Relaxed structures from a DFT study of Ge on Ga's site next to P on N's site in GaN (P63mc)

They can include metastable forms, forms that only their symmetry keeps from distorting, and reference structures, such as a clean host or a free molecule. Many lattices were held, and may come from another functional. Learned potentials proposed many of the starting structures, and made any amorphous part.

A supercell with the defect (77 Ga, 1 Ge, 77 N and 1 P atoms, charge +1), relaxed in r2SCAN:
156
Lattice="11.1438 -2.7574 5.1846 -1.592 -8.2721 10.3692 6.3679 -5.5148 -10.3692" pbc="T T T"
N 7.992 -6.429 -8.413
Ga 6.427 -7.358 -7.773
N 12.739 -7.305 -5.901
N 6.383 -7.355 -5.818
N 9.566 -7.361 -5.812
N 4.775 -4.596 -5.816
Ga 6.366 -9.194 -5.185
Ga 4.807 -6.425 -5.153
Ga 7.971 -6.435 -5.181
Ga 11.155 -6.424 -5.192
P 12.752 -9.18 -3.263
N 6.347 -9.192 -3.233
N 9.519 -9.237 -3.207
N 15.991 -9.197 -3.229
N 4.783 -6.429 -3.212
N 7.967 -6.448 -3.228
N 11.109 -6.361 -3.234
N 3.187 -3.681 -3.214
N 6.368 -3.678 -3.231
Ga 4.763 -10.117 -2.581
Ga 7.888 -10.134 -2.577
Ga 6.368 -7.357 -2.588
Ga 15.921 -7.353 -2.583
Ga 9.561 -7.337 -2.582
Ga 4.78 -4.592 -2.582
Ga 7.957 -4.596 -2.596
Ge 10.976 -10.203 -2.525
Ga 14.547 -10.239 -2.495
Ga 12.73 -7.096 -2.496
N 3.179 -7.351 -0.652
N 6.36 -12.87 -0.635
N 4.771 -10.114 -0.632
N 7.943 -10.115 -0.632
N 11.095 -10.136 -0.647
N 14.369 -10.133 -0.574
N 6.369 -7.361 -0.643
N 9.559 -7.358 -0.639
N 12.733 -7.306 -0.576
N 4.777 -4.594 -0.633
N 7.964 -4.597 -0.643
N 11.142 -4.585 -0.644
N 3.179 -1.838 -0.646
Ga 4.768 -11.953 0.008
Ga 7.944 -11.954 0.012
Ga 11.13 -11.99 0.025
Ga 14.337 -11.974 0.034
Ga 3.182 -9.185 -0.004
Ga 6.352 -9.192 0.013
Ga 9.508 -9.18 0.028
Ga 12.752 -9.18 -0.031
Ga 4.774 -6.441 -0.019
Ga 7.953 -6.438 -0.013
Ga 11.125 -6.41 0.034
Ga 14.349 -6.415 0.031
Ga 3.174 -3.677 -0.019
Ga 6.371 -3.676 -0.011
Ga 1.595 -0.92 0.004
N 9.547 -14.693 1.936
N 3.203 -9.169 1.949
N 12.727 -9.197 1.921
N 7.962 -6.451 1.933
N 4.781 -6.444 1.93
N 3.173 -3.668 1.931
N 6.374 -3.672 1.947
N 9.567 -3.666 1.932
N 11.14 -11.95 1.957
N 14.323 -11.954 1.971
N 4.776 -11.949 1.96
N 7.957 -11.943 1.959
N 6.369 -9.189 1.961
N 9.551 -9.194 1.959
N 1.598 -6.433 1.952
N 11.133 -6.429 1.97
Ga 4.755 -4.606 2.514
Ga 7.99 -4.611 2.528
Ga 6.375 -1.803 2.529
Ga 6.368 -12.866 2.597
Ga 9.544 -12.862 2.596
Ga 12.733 -12.867 2.602
Ga 4.778 -10.109 2.594
Ga 7.955 -10.109 2.6
Ga 11.146 -10.11 2.592
Ga 14.323 -10.107 2.582
Ga 9.55 -7.354 2.601
Ga 12.73 -7.359 2.582
Ga 3.192 -7.342 2.589
Ga 6.368 -7.349 2.589
Ga 1.599 -4.599 2.589
Ga 11.144 -4.591 2.599
Ga 3.202 -1.84 2.591
N 14.32 -15.628 4.549
N 6.37 -12.871 4.549
N 9.548 -12.858 4.545
N 12.735 -12.862 4.548
N 1.596 -10.102 4.548
N 4.778 -10.108 4.548
N 7.956 -10.102 4.548
N 11.147 -10.109 4.539
N 9.554 -7.357 4.547
N 12.733 -7.359 4.534
N 3.183 -7.35 4.55
N 1.592 -4.597 4.55
N 4.738 -4.615 4.46
N 8.002 -4.617 4.468
N 11.15 -4.597 4.549
N 6.364 -7.338 4.555
Ga 6.369 -3.675 4.876
Ga 12.733 -14.699 5.181
Ga 4.781 -11.948 5.185
Ga 7.955 -11.941 5.181
Ga 11.144 -11.945 5.184
Ga 3.188 -9.19 5.184
Ga 6.366 -9.182 5.182
Ga 9.555 -9.195 5.182
Ga 12.736 -9.191 5.182
Ga 1.584 -6.438 5.184
Ga 4.767 -6.423 5.156
Ga 7.97 -6.43 5.178
Ga 11.148 -6.438 5.182
Ga 3.187 -3.688 5.158
Ga 9.556 -3.682 5.18
N 12.767 -14.646 7.139
N 7.935 -11.92 7.132
N 11.148 -11.943 7.137
N 3.178 -9.207 7.135
N 6.351 -9.168 7.136
N 9.563 -9.216 7.13
N 8.002 -6.496 7.136
N 1.572 -6.444 7.14
N 11.155 -6.44 7.139
N 4.717 -6.433 7.16
Ga 9.526 -12.806 7.775
Ga 12.761 -12.819 7.778
Ga 1.582 -10.118 7.778
Ga 4.775 -10.113 7.775
Ga 7.95 -10.091 7.768
Ga 11.154 -10.113 7.776
Ga -0.02 -7.365 7.781
Ga 3.128 -7.398 7.788
Ga 9.589 -7.4 7.778
Ga 6.38 -7.345 7.785
N 4.776 -10.106 9.727
N 7.961 -10.1 9.717
N 11.145 -10.111 9.729
N 3.169 -7.357 9.731
N 9.557 -7.361 9.732
N 6.365 -7.339 9.729
Ga 7.962 -11.936 10.356
Ga 11.144 -11.947 10.371
Ga 3.173 -9.2 10.362
Ga 6.373 -9.188 10.355
Ga 9.554 -9.197 10.374
N 11.142 -11.954 12.321
N 6.383 -9.177 12.299
N 9.546 -9.193 12.325
Ga 7.954 -10.111 12.961
